Relaxed surfaces of CsBa2Ta3O10 (P4/mmm)

Miller indices refer to the conventional cell with roughly a = 4.0 Å, c = 15.5 Å. A slab's termination, or an adsorbate's site, needn't be the most stable one. Unless it was free, the lattice is the bulk crystal's, which may come from another functional.

A (101) slab (12 Ba, 6 Cs, 60 O and 18 Ta atoms), relaxed in r2SCAN with the first 34 atoms held:
96
Lattice="7.9257 0 0 0 16.3867 0 0 0 27.9157" pbc="T T F"
O 0 14.949 12.035
O 3.963 14.949 12.035
O 0 8.3 12.42
O 3.963 8.3 12.42
Ba 1.981 0.775 12.587
Ba 5.944 0.775 12.587
Ta 0 10.01 12.846
Ta 3.963 10.01 12.846
O 1.981 10.393 12.942
O 5.944 10.393 12.942
O 0 2.639 13.051
O 3.963 2.639 13.051
O 0 12.557 13.481
O 3.963 12.557 13.481
Cs 1.981 6.277 13.958
Cs 5.944 6.277 13.958
Ta 0 14.47 13.958
O 1.981 14.47 13.958
Ta 3.963 14.47 13.958
O 5.944 14.47 13.958
O 0 16.383 14.435
O 3.963 16.383 14.435
O 0 9.914 14.864
O 3.963 9.914 14.864
O 1.981 2.16 14.974
O 5.944 2.16 14.974
Ta 0 2.544 15.07
Ta 3.963 2.544 15.07
Ba 1.981 11.778 15.329
Ba 5.944 11.778 15.329
O 0 4.253 15.496
O 3.963 4.253 15.496
O 0 13.991 15.88
O 3.963 13.991 15.88
O 0 16.16 8.238
O 0 9.639 8.499
O 3.963 0.056 8.574
O 3.963 9.498 8.593
Ba 1.883 1.737 8.71
Ba 6.043 1.737 8.71
O 1.998 11.542 9.019
O 5.928 11.542 9.019
Ta 3.963 11.162 9.177
Ta 0 11.267 9.182
O 0 3.43 9.282
O 3.963 3.09 9.394
O 3.963 13.41 9.392
O 0 13.47 9.662
Ta 3.963 15.177 9.9
Ta 0 15.454 9.921
Cs 1.959 7.478 10.059
Cs 5.967 7.478 10.059
O 2.041 15.494 10.225
O 5.885 15.494 10.225
O 0 0.924 10.658
O 0 10.908 11.033
O 3.963 10.951 11.04
O 2.006 3.084 11.206
O 5.92 3.084 11.206
Ta 0 3.516 11.163
Ta 3.963 3.595 11.202
O 3.963 5.374 11.344
O 0 5.264 11.528
Ba 1.939 12.909 11.535
Ba 5.987 12.909 11.535
O 3.963 7.289 16.388
Ba 2.024 16.031 16.38
Ba 5.902 16.031 16.38
O 0 7.18 16.572
Ta 0 8.958 16.714
O 1.957 9.469 16.71
O 5.969 9.469 16.71
Ta 3.963 9.037 16.753
O 0 1.602 16.875
O 3.963 1.645 16.883
O 3.963 11.629 17.257
O 1.922 13.446 17.69
O 6.003 13.446 17.69
Cs 2.004 5.075 17.857
Cs 5.922 5.075 17.857
Ta 3.963 13.486 17.994
Ta 0 13.763 18.016
O 3.963 15.47 18.254
O 0 9.463 18.522
O 0 15.53 18.524
O 3.963 9.123 18.634
Ta 3.963 1.286 18.734
Ta 0 1.391 18.738
O 1.965 1.012 18.897
O 5.961 1.012 18.897
Ba 2.08 10.816 19.206
Ba 5.846 10.816 19.206
O 0 3.055 19.323
O 0 12.497 19.341
O 3.963 2.914 19.417
O 3.963 12.78 19.678

A (110) slab (8 Ba, 4 Cs, 40 O and 12 Ta atoms), relaxed in r2SCAN:
64
Lattice="5.6043 0 0 0 15.9003 0 0 0 27.5887" pbc="T T F"
O 2.079 4.368 8.313
O 2.079 11.533 8.313
O 4.829 0 8.469
Ba 0.192 2.462 8.917
Ba 0.192 13.439 8.917
O 2.563 1.681 9.05
O 2.563 14.219 9.05
Ta 3.238 0 9.405
Cs 5.536 7.95 9.74
Ta 2.662 4.768 9.97
Ta 2.662 11.132 9.97
O 2.708 6.536 10.132
O 2.708 9.365 10.132
O 4.271 3.983 10.753
O 4.271 11.918 10.753
O 1.296 0 10.908
O 4.002 0 11.14
O 1.321 4.01 11.08
O 1.321 11.89 11.08
Ta 0.047 0 12.289
O 5.446 6.129 12.338
O 5.446 9.772 12.338
O 5.492 1.983 12.425
Ba 2.723 2.054 12.365
Ta 5.44 4.359 12.417
Ta 5.44 11.541 12.417
Ba 2.723 13.846 12.365
O 5.492 13.917 12.425
Cs 2.705 7.95 12.632
O 1.37 0 13.723
O 3.976 4.077 13.705
O 3.976 11.823 13.705
O 4.173 0 13.865
O 1.174 4.077 13.884
O 1.174 11.823 13.884
Cs 5.507 7.95 14.957
O 2.69 1.983 15.164
Ba 5.525 2.054 15.223
Ta 2.638 4.359 15.172
Ta 2.638 11.541 15.172
Ba 5.525 13.846 15.223
O 2.69 13.917 15.164
Ta 2.849 0 15.299
O 2.644 6.129 15.251
O 2.644 9.772 15.251
O 1.2 0 16.449
O 4.123 4.01 16.509
O 4.123 11.89 16.509
O 4.099 0 16.68
O 1.469 3.983 16.836
O 1.469 11.918 16.836
O 5.51 6.536 17.457
O 5.51 9.365 17.457
Ta 5.464 4.768 17.619
Ta 5.464 11.132 17.619
Cs 2.734 7.95 17.849
Ta 0.436 0 18.183
O 5.365 1.681 18.538
O 5.365 14.219 18.538
Ba 2.994 2.462 18.672
Ba 2.994 13.439 18.672
O 2.027 0 19.12
O 4.881 4.368 19.276
O 4.881 11.533 19.276
